Relaxed point defects in BaCu2SnSe4 (Ama2)

Each is one defect in a periodic cell, named by the atoms that it adds and removes. Nearby atoms may have rearranged, and its site needn't be the most stable one. Unless it was free, the lattice is the bulk crystal's, which may come from another functional.

Cu in place of one Ba atom (Ba5Cu13Se24Sn6, charge -2, atomic moments summing to 0.7 μB), loosely relaxed in r2SCAN+rVV10:
48
Lattice="-11.0311 0 0 0 -11.2314 0 0 -5.6157 10.1165" pbc="T T T"
Ba -5.534 -11.233 0.013
Se -8.331 -11.929 1.601
Se -10.227 -8.26 1.63
Se -6.301 -8.343 1.586
Se -0.708 -2.936 1.634
Se -2.666 -10.479 1.697
Se -4.732 -2.864 1.678
Se -8.24 -4.4 1.84
Se -2.757 -6.819 1.896
Sn -8.31 -9.593 2.638
Cu -4.096 -8.751 2.644
Sn -2.654 -1.679 2.634
Cu -1.357 -8.706 2.692
Cu -9.589 -2.481 2.69
Cu -6.959 -2.396 2.659
Ba -5.481 -5.627 3.384
Ba -0.004 -5.611 3.422
Se -4.805 -8.546 4.931
Se -10.22 -13.978 5.036
Se -6.288 -13.97 4.983
Se -0.677 -8.505 4.974
Se -8.242 -6.303 5.064
Se -2.738 -12.495 5.158
Se -8.266 -10.061 5.171
Se -2.763 -5.012 5.161
Cu -4.092 -14.398 6.048
Cu -6.94 -8.122 6.034
Cu -1.42 -14.399 6.056
Cu -9.546 -8.139 6.072
Sn -8.238 -3.958 6.148
Sn -2.753 -7.463 6.204
Ba -11.026 -11.214 6.72
Ba -5.513 -11.245 6.702
Se -2.743 -10.351 8.303
Se -0.786 -14.22 8.379
Se -4.748 -14.119 8.358
Se -8.297 -11.969 8.428
Se -6.269 -8.373 8.367
Se -10.217 -8.293 8.387
Se -8.332 -15.745 8.621
Se -2.712 -6.738 8.742
Cu -9.635 -13.876 9.441
Cu -6.974 -13.801 9.352
Sn -2.748 -12.775 9.433
Sn -8.292 -9.573 9.431
Cu -1.971 -15.877 9.537
Cu -4.076 -8.722 9.498
Cu -1.349 -8.67 9.455

Cu in place of one Sn atom (Ba6Cu13Se24Sn5, charge -3), relaxed in r2SCAN+rVV10:
48
Lattice="-11.0311 0 0 0 -11.2314 0 0 -5.6157 10.1165" pbc="T T T"
Ba -10.905 -11.163 0.153
Ba -5.648 -11.159 0.163
Se -4.743 -2.93 1.617
Se -0.765 -2.92 1.614
Se -8.275 -11.944 1.743
Se -2.756 -10.559 1.687
Se -6.378 -8.422 1.74
Se -10.145 -8.441 1.756
Se -2.754 -6.843 1.776
Se -8.28 -4.484 1.826
Cu -4.133 -8.75 2.609
Cu -1.363 -8.752 2.6
Cu -9.602 -2.49 2.628
Cu -6.947 -2.5 2.613
Cu -8.236 -9.683 2.693
Sn -2.756 -1.702 2.691
Ba -10.985 -5.728 3.249
Ba -5.56 -5.725 3.264
Se -4.726 -8.494 4.985
Se -0.781 -8.482 4.978
Se -2.757 -4.923 5.018
Se -10.27 -2.803 4.97
Se -6.281 -2.787 4.958
Se -8.278 -10.016 5.09
Se -8.274 -6.314 5.081
Se -2.759 -12.453 5.198
Cu -9.589 -8.18 6.006
Cu -6.962 -8.176 5.994
Cu -4.089 -14.374 6.074
Cu -1.436 -14.371 6.083
Sn -2.756 -7.278 6.096
Sn -8.27 -3.959 6.091
Ba -10.9 -11.228 6.618
Ba -5.653 -11.224 6.627
Se -2.759 -10.503 8.347
Se -6.281 -8.29 8.344
Se -4.774 -14.08 8.37
Se -0.734 -14.067 8.375
Se -10.271 -8.298 8.353
Se -8.273 -11.885 8.484
Se -8.275 -15.531 8.616
Se -2.77 -6.769 8.604
Sn -2.758 -12.875 9.387
Cu -4.091 -8.707 9.409
Cu -1.436 -8.704 9.41
Sn -8.271 -9.484 9.458
Cu -9.61 -13.611 9.592
Cu -6.942 -13.622 9.576

Cu in place of one Sn atom (Ba6Cu13Se24Sn5, charge -2, atomic moments summing to 0.8 μB), relaxed in r2SCAN+rVV10:
48
Lattice="-11.0311 0 0 0 -11.2314 0 0 -5.6157 10.1165" pbc="T T T"
Ba -10.929 -11.173 0.107
Ba -5.592 -11.182 0.085
Se -4.737 -2.91 1.623
Se -0.759 -2.896 1.613
Se -2.744 -10.55 1.674
Se -6.39 -8.476 1.711
Se -10.135 -8.443 1.748
Se -2.774 -6.871 1.786
Se -8.281 -4.39 1.827
Se -8.244 -11.867 1.858
Cu -4.153 -8.769 2.597
Cu -1.35 -8.762 2.595
Cu -6.938 -2.459 2.657
Cu -9.605 -2.437 2.664
Sn -2.75 -1.682 2.683
Cu -8.25 -9.618 2.771
Ba -11.004 -5.711 3.254
Ba -5.561 -5.721 3.256
Se -4.727 -8.499 4.975
Se -0.791 -8.485 4.977
Se -2.762 -4.925 5.013
Se -10.274 -2.805 4.985
Se -6.271 -2.807 4.977
Se -8.301 -10.055 5.129
Se -8.282 -6.323 5.061
Se -2.759 -12.472 5.188
Cu -9.601 -8.177 5.992
Cu -6.964 -8.181 5.964
Cu -4.083 -14.383 6.084
Cu -1.439 -14.38 6.09
Sn -2.76 -7.278 6.08
Sn -8.272 -3.974 6.081
Ba -10.95 -11.233 6.642
Ba -5.613 -11.238 6.626
Se -10.259 -8.304 8.348
Se -6.283 -8.309 8.321
Se -4.768 -14.078 8.374
Se -0.739 -14.07 8.382
Se -2.761 -10.503 8.361
Se -8.272 -11.902 8.47
Se -8.273 -15.537 8.607
Se -2.762 -6.789 8.586
Sn -2.758 -12.873 9.396
Sn -8.267 -9.509 9.43
Cu -4.094 -8.713 9.412
Cu -1.428 -8.708 9.407
Cu -9.608 -13.619 9.585
Cu -6.941 -13.635 9.562

Sn in place of one Se atom (Ba6Cu12Se23Sn7, charge -2), loosely relaxed in r2SCAN+rVV10:
48
Lattice="-11.0311 0 0 0 -11.2314 0 0 -5.6157 10.1165" pbc="T T T"
Ba -5.294 -11.24 0.023
Sn -8.295 -11.907 1.504
Se -0.839 -2.99 1.538
Se -10.294 -8.129 1.645
Se -6.253 -8.132 1.628
Se -4.683 -2.981 1.578
Se -2.765 -6.815 1.797
Se -8.278 -4.485 1.834
Se -2.753 -10.523 1.869
Cu -9.693 -2.528 2.487
Cu -6.897 -2.518 2.475
Sn -8.272 -9.46 2.635
Cu -4.12 -8.673 2.706
Cu -1.401 -8.664 2.704
Sn -2.746 -1.763 2.734
Ba -10.973 -5.553 3.46
Ba -5.575 -5.557 3.454
Se -10.203 -13.86 4.849
Se -6.344 -13.854 4.837
Se -4.77 -8.445 5.027
Se -0.741 -8.432 5.024
Se -2.758 -4.844 5.054
Se -2.762 -12.425 5.216
Se -8.277 -9.861 5.21
Se -8.268 -6.124 5.241
Cu -4.203 -14.306 5.956
Cu -1.317 -14.302 5.955
Sn -2.759 -7.235 6.011
Cu -9.592 -7.963 6.107
Cu -6.955 -7.975 6.109
Sn -8.265 -3.68 6.426
Ba -10.958 -11.231 6.613
Ba -5.594 -11.236 6.618
Se -4.785 -14.15 8.299
Se -0.722 -14.137 8.292
Se -2.757 -10.648 8.314
Se -8.275 -12.073 8.388
Se -10.252 -8.425 8.411
Se -6.281 -8.42 8.412
Se -2.765 -6.967 8.525
Se -8.275 -16.079 9.242
Cu -6.977 -13.878 9.444
Sn -2.755 -12.986 9.411
Sn -8.266 -9.693 9.439
Cu -4.089 -8.908 9.392
Cu -1.434 -8.899 9.357
Cu -9.566 -13.889 9.466
Ba -0.225 -5.628 10.11

Sn in place of one Se atom (Ba6Cu12Se23Sn7, charge -1, atomic moments summing to 0.6 μB), loosely relaxed in r2SCAN+rVV10:
48
Lattice="-11.0311 0 0 0 -11.2314 0 0 -5.6157 10.1165" pbc="T T T"
Sn -8.282 -11.904 1.477
Se -10.3 -8.187 1.645
Se -6.246 -8.184 1.619
Se -4.705 -2.935 1.583
Se -0.804 -2.925 1.578
Se -2.763 -10.503 1.841
Se -2.759 -6.821 1.805
Se -8.279 -4.564 1.818
Cu -9.624 -2.579 2.504
Cu -6.935 -2.574 2.483
Sn -8.267 -9.425 2.667
Cu -4.118 -8.673 2.722
Cu -1.407 -8.673 2.725
Sn -2.756 -1.709 2.736
Ba -10.984 -5.581 3.467
Ba -5.561 -5.583 3.46
Se -6.347 -13.856 4.833
Se -10.192 -13.878 4.859
Se -4.775 -8.447 5.036
Se -0.737 -8.439 5.038
Se -2.758 -4.842 5.058
Se -2.759 -12.437 5.213
Se -8.279 -9.854 5.221
Se -8.265 -6.128 5.24
Cu -4.211 -14.309 5.951
Cu -1.311 -14.308 5.954
Sn -2.759 -7.236 5.998
Cu -9.595 -7.956 6.128
Cu -6.954 -7.967 6.123
Sn -8.25 -3.696 6.413
Ba -10.975 -11.224 6.624
Ba -5.576 -11.224 6.627
Se -4.781 -14.126 8.291
Se -0.729 -14.112 8.291
Se -2.758 -10.624 8.347
Se -8.278 -12.077 8.37
Se -10.255 -8.422 8.433
Se -6.29 -8.415 8.427
Se -2.763 -6.979 8.519
Se -8.291 -16.081 9.214
Cu -6.985 -13.868 9.43
Sn -2.756 -12.964 9.421
Sn -8.27 -9.712 9.425
Cu -4.1 -8.89 9.394
Cu -1.425 -8.892 9.394
Cu -9.568 -13.878 9.457
Ba -5.278 -5.597 10.047
Ba -0.255 -5.599 10.032

Sn in place of one Cu atom (Ba6Cu11Se24Sn7, charge +3), loosely relaxed in r2SCAN+rVV10:
48
Lattice="-11.0311 0 0 0 -11.2314 0 0 -5.6157 10.1165" pbc="T T T"
Ba -0.042 -11.174 0.022
Se -10.245 -8.291 1.619
Se -6.266 -8.301 1.592
Se -4.746 -2.846 1.606
Se -8.265 -11.893 1.675
Se -2.767 -10.501 1.714
Se -0.714 -2.784 1.65
Se -2.739 -6.865 1.794
Se -8.24 -4.375 1.89
Sn -8.25 -9.514 2.605
Cu -1.383 -8.753 2.622
Cu -4.097 -8.727 2.667
Cu -9.527 -2.446 2.734
Cu -6.903 -2.419 2.658
Sn -2.771 -1.636 2.7
Ba -5.387 -5.58 3.241
Ba -0.065 -5.545 3.194
Se -8.2 -6.2 4.881
Se -6.262 -13.979 4.964
Se -4.706 -8.536 4.983
Se -0.782 -8.513 4.997
Se -10.283 -2.782 4.989
Se -2.731 -4.931 5.053
Se -2.757 -12.526 5.202
Se -8.326 -10.051 5.172
Cu -4.101 -14.416 6.046
Cu -6.852 -8.063 5.975
Cu -1.433 -14.423 6.087
Sn -2.818 -7.236 6.131
Sn -8.253 -3.813 6.113
Sn -9.54 -7.97 6.234
Ba -0.074 -11.377 6.729
Ba -5.479 -11.275 6.705
Se -4.758 -14.137 8.344
Se -6.344 -8.319 8.324
Se -0.77 -14.136 8.376
Se -8.275 -11.967 8.392
Se -2.792 -10.544 8.422
Se -8.305 -15.683 8.563
Se -10.395 -8.532 8.641
Se -2.762 -6.878 8.623
Cu -9.606 -13.73 9.405
Cu -6.941 -13.739 9.389
Sn -2.777 -12.937 9.412
Cu -4.18 -8.761 9.405
Sn -8.166 -9.681 9.507
Cu -1.602 -8.86 9.616
Ba -5.498 -16.817 10.092

Sn in place of one Cu atom (Ba6Cu11Se24Sn7, charge +1), relaxed in r2SCAN+rVV10:
48
Lattice="-11.0311 0 0 0 -11.2314 0 0 -5.6157 10.1165" pbc="T T T"
Se -10.263 -8.377 1.568
Se -6.284 -8.325 1.615
Se -4.742 -2.76 1.581
Se -8.27 -11.872 1.741
Se -2.75 -10.51 1.66
Se -2.686 -6.883 1.756
Se -0.807 -2.822 1.757
Se -8.158 -4.392 1.863
Cu -4.089 -8.733 2.65
Sn -8.281 -9.492 2.72
Cu -1.399 -8.781 2.664
Cu -9.543 -2.494 2.682
Cu -6.902 -2.413 2.666
Sn -2.785 -1.587 2.762
Ba -5.279 -5.519 3.15
Ba -11.003 -5.621 3.223
Se -7.951 -6.152 4.705
Se -6.222 -13.895 4.953
Se -4.733 -8.505 4.958
Se -0.792 -8.539 4.996
Se -2.687 -4.946 5.043
Se -10.227 -2.814 4.983
Se -2.774 -12.483 5.261
Se -8.389 -9.802 5.297
Cu -4.086 -14.436 6.029
Cu -6.876 -7.938 5.982
Sn -8.166 -3.916 6.003
Cu -1.408 -14.408 6.067
Sn -2.781 -7.297 6.072
Sn -9.664 -7.462 6.544
Ba -0.02 -11.349 6.689
Ba -5.538 -11.208 6.683
Se -4.763 -14.161 8.33
Se -6.409 -8.278 8.333
Se -0.767 -14.172 8.366
Se -8.223 -12.028 8.374
Se -2.849 -10.56 8.41
Se -8.293 -15.731 8.5
Se -2.772 -6.9 8.575
Se -10.51 -8.908 8.784
Cu -9.591 -13.794 9.357
Cu -6.937 -13.778 9.409
Sn -2.776 -12.946 9.376
Cu -4.254 -8.742 9.351
Sn -8.209 -9.721 9.483
Cu -1.771 -8.865 9.741
Ba -5.523 -16.818 10.089
Ba -0.002 -5.716 10.072

Sn in place of one Cu atom (Ba6Cu11Se24Sn7, charge +2, atomic moments summing to 0.8 μB), loosely relaxed in r2SCAN+rVV10:
48
Lattice="-11.0311 0 0 0 -11.2314 0 0 -5.6157 10.1165" pbc="T T T"
Se -10.262 -8.367 1.587
Se -6.279 -8.332 1.61
Se -4.747 -2.775 1.592
Se -8.275 -11.875 1.712
Se -2.749 -10.498 1.673
Se -2.693 -6.886 1.753
Se -0.785 -2.777 1.757
Se -8.172 -4.395 1.872
Cu -4.093 -8.732 2.644
Sn -8.277 -9.501 2.705
Cu -1.397 -8.778 2.674
Cu -9.521 -2.483 2.716
Cu -6.913 -2.415 2.657
Sn -2.797 -1.574 2.763
Ba -11.024 -5.605 3.21
Ba -5.297 -5.544 3.17
Se -7.988 -6.155 4.707
Se -6.217 -13.911 4.94
Se -4.717 -8.511 4.964
Se -0.761 -8.5 5.001
Se -10.247 -2.809 4.986
Se -2.698 -4.943 5.051
Se -2.769 -12.493 5.26
Se -8.37 -9.846 5.275
Cu -4.089 -14.438 6.036
Cu -6.86 -7.954 5.964
Sn -8.177 -3.904 5.996
Cu -1.414 -14.41 6.074
Sn -2.774 -7.287 6.082
Sn -9.594 -7.538 6.491
Ba -0.022 -11.335 6.674
Ba -5.549 -11.223 6.662
Se -4.772 -14.141 8.328
Se -6.403 -8.298 8.333
Se -0.76 -14.154 8.363
Se -8.253 -12.012 8.379
Se -2.847 -10.562 8.4
Se -8.301 -15.706 8.489
Se -2.771 -6.921 8.589
Se -10.532 -8.857 8.788
Cu -9.591 -13.775 9.384
Cu -6.943 -13.76 9.405
Sn -2.774 -12.955 9.378
Cu -4.235 -8.756 9.377
Sn -8.22 -9.716 9.497
Cu -1.745 -8.953 9.771
Ba -5.511 -16.813 10.067
Ba -0.02 -5.675 10.067

One Cu vacancy (Ba16Cu31Se64Sn16, charge -1), relaxed in r2SCAN+rVV10:
127
Lattice="11.0311 -11.2314 0 -11.0311 -11.2314 0 11.0311 0 -13.4887" pbc="T T T"
Se 11.807 -19.612 -11.857
Se 6.285 -14.105 -11.866
Se 10.264 -14.12 -11.861
Se 17.319 -14.111 -11.865
Se 4.741 -8.36 -11.854
Se 11.797 -8.356 -11.86
Se 15.773 -8.352 -11.864
Se 10.259 -2.875 -11.862
Se 2.761 -11.92 -11.823
Se 13.789 -11.924 -11.808
Se 8.275 -10.538 -11.803
Se 19.313 -10.532 -11.815
Se 8.28 -18.084 -11.654
Se 13.795 -15.617 -11.653
Se 13.79 -4.388 -11.656
Se 8.265 -6.84 -11.638
Cu 6.936 -19.994 -10.815
Cu 1.427 -13.698 -10.814
Cu 4.084 -13.695 -10.801
Cu 12.46 -13.71 -10.801
Cu 15.121 -13.7 -10.794
Sn 8.278 -12.908 -10.79
Sn 13.787 -9.559 -10.785
Cu 6.935 -8.758 -10.795
Cu 9.598 -8.758 -10.794
Sn 8.271 -1.662 -10.788
Cu 9.601 -19.996 -10.748
Sn 2.766 -9.568 -10.746
Ba 11.065 -16.874 -10.114
Ba 5.523 -16.845 -10.148
Ba 5.496 -5.615 -10.115
Ba 11.034 -5.611 -10.148
Se 6.271 -19.719 -8.498
Se 0.779 -13.957 -8.495
Se 4.751 -13.978 -8.495
Se 11.818 -13.979 -8.482
Se 6.287 -8.482 -8.477
Se 10.266 -8.488 -8.488
Se -0.728 -8.441 -8.488
Se 4.759 -2.707 -8.489
Se 2.757 -17.532 -8.436
Se 8.275 -16.166 -8.438
Se 2.775 -6.327 -8.428
Se 8.287 -4.91 -8.431
Se 8.275 -12.476 -8.285
Se -2.746 -12.446 -8.284
Se 2.834 -10.008 -8.283
Se 13.79 -10.001 -8.276
Sn 2.791 -3.996 -7.459
Cu 4.086 -19.311 -7.421
Sn 8.301 -18.554 -7.448
Sn 2.761 -15.167 -7.413
Cu -1.417 -14.351 -7.434
Cu 6.94 -14.392 -7.439
Cu 9.606 -14.387 -7.43
Cu 4.047 -8.092 -7.435
Cu 12.459 -8.085 -7.437
Sn 8.274 -7.281 -7.419
Cu 6.95 -3.131 -7.431
Ba 5.506 -11.227 -6.792
Ba 11.033 -11.24 -6.78
Ba 16.557 -11.221 -6.768
Ba 0.053 -11.15 -6.823
Se 4.748 -19.586 -5.113
Se -0.757 -14.088 -5.129
Se 6.284 -14.104 -5.123
Se 10.259 -14.115 -5.119
Se 13.789 -11.918 -5.065
Se -2.749 -10.538 -5.069
Se 8.273 -10.538 -5.068
Se 0.74 -8.391 -5.123
Se 4.719 -8.361 -5.118
Se 11.795 -8.355 -5.12
Se 6.289 -2.874 -5.115
Se 2.764 -11.914 -5.05
Se 8.262 -18.101 -4.936
Se 2.761 -15.616 -4.908
Se 8.272 -6.85 -4.912
Se 2.766 -4.368 -4.928
Cu 1.431 -13.694 -4.064
Sn -2.75 -12.897 -4.053
Cu -4.08 -8.771 -4.058
Cu 6.921 -8.764 -4.078
Cu 9.594 -8.764 -4.05
Cu 1.424 -2.474 -4.07
Cu 4.086 -2.467 -4.055
Sn 2.756 -20.786 -4.044
Cu 4.089 -13.694 -4.049
Sn 8.273 -12.905 -4.05
Sn 2.704 -9.538 -4.038
Cu -1.405 -8.772 -4.041
Ba -0.002 -16.842 -3.411
Ba 5.526 -16.848 -3.411
Ba 0.009 -5.654 -3.439
Ba 5.503 -5.62 -3.416
Se 6.282 -8.488 -1.753
Se 0.762 -2.753 -1.755
Se -0.768 -19.718 -1.746
Se 2.758 -17.538 -1.697
Se -2.76 -16.156 -1.697
Se -6.288 -13.968 -1.746
Se 0.767 -13.972 -1.749
Se 4.749 -13.975 -1.745
Se -4.75 -8.485 -1.743
Se -0.786 -8.493 -1.722
Se 2.754 -6.312 -1.692
Se -2.747 -4.931 -1.694
Se -2.76 -12.469 -1.544
Se 8.272 -12.468 -1.544
Se -8.273 -10 -1.538
Se 2.756 -10.007 -1.529
Cu 1.431 -19.322 -0.68
Sn -2.761 -18.521 -0.668
Sn 2.756 -15.175 -0.669
Cu -4.096 -14.38 -0.696
Cu -1.433 -14.38 -0.679
Cu 6.942 -14.387 -0.694
Cu -6.947 -8.081 -0.673
Cu 1.418 -8.092 -0.693
Cu 4.082 -8.089 -0.683
Sn -2.765 -7.288 -0.652
Sn 2.753 -3.945 -0.675
Cu -1.432 -3.15 -0.679
Ba -5.513 -11.227 -0.031
Ba -0.003 -11.234 -0.031
Ba 5.519 -11.229 -0.034
Ba 11.034 -11.234 -0.033
